Relaxed point defects in IrMgIn (Pmmm)

Each is one defect in a periodic cell, named by the atoms that it adds and removes. Nearby atoms may have rearranged, and its site needn't be the most stable one. Unless it was free, the lattice is the bulk crystal's, which may come from another functional.

One interstitial H atom (HIn12Ir12Mg12), relaxed in r2SCAN with the lattice free:
37
Lattice="0 -0.0262 -9.0976 -8.926 0.0131 4.5488 0 9.0918 -4.5228" pbc="T T T"
In -1.52 8.943 -11.412
Mg -1.48 2.226 -9.122
Ir -2.966 4.512 -9.111
Mg -4.45 6.788 -9.118
Mg -1.479 6.797 -9.079
Ir -5.951 9.057 -9.132
Ir -2.995 9.063 -9.12
In -7.4 8.956 -6.863
In -1.481 9.063 -6.851
In -7.434 4.55 -6.833
In -4.46 4.522 -6.84
In -1.486 4.495 -6.834
Mg -7.44 2.239 -4.573
Mg -4.476 2.252 -4.593
Ir -8.923 4.515 -4.556
Ir -5.953 4.526 -4.562
Ir -2.978 4.53 -4.563
Mg -4.469 6.801 -4.569
Mg -1.489 6.79 -4.603
Ir -5.925 9.076 -4.571
Ir -2.969 9.071 -4.584
Mg -1.541 2.275 -4.504
Mg -7.44 6.81 -4.53
In -4.455 0.001 -2.327
In -7.433 4.508 -2.285
In -4.46 4.535 -2.291
In -1.485 4.563 -2.284
In -7.438 9.076 -2.303
H -8.923 1.433 -1.006
Ir -8.923 0.063 -0.084
Mg -7.43 6.803 -0.055
Mg -7.378 2.288 0.045
Mg -4.443 2.266 -0.044
Ir -5.941 4.543 -0.015
Ir -8.923 4.558 -0.008
Ir -8.923 9.073 -0.015
In -4.465 0.014 2.222
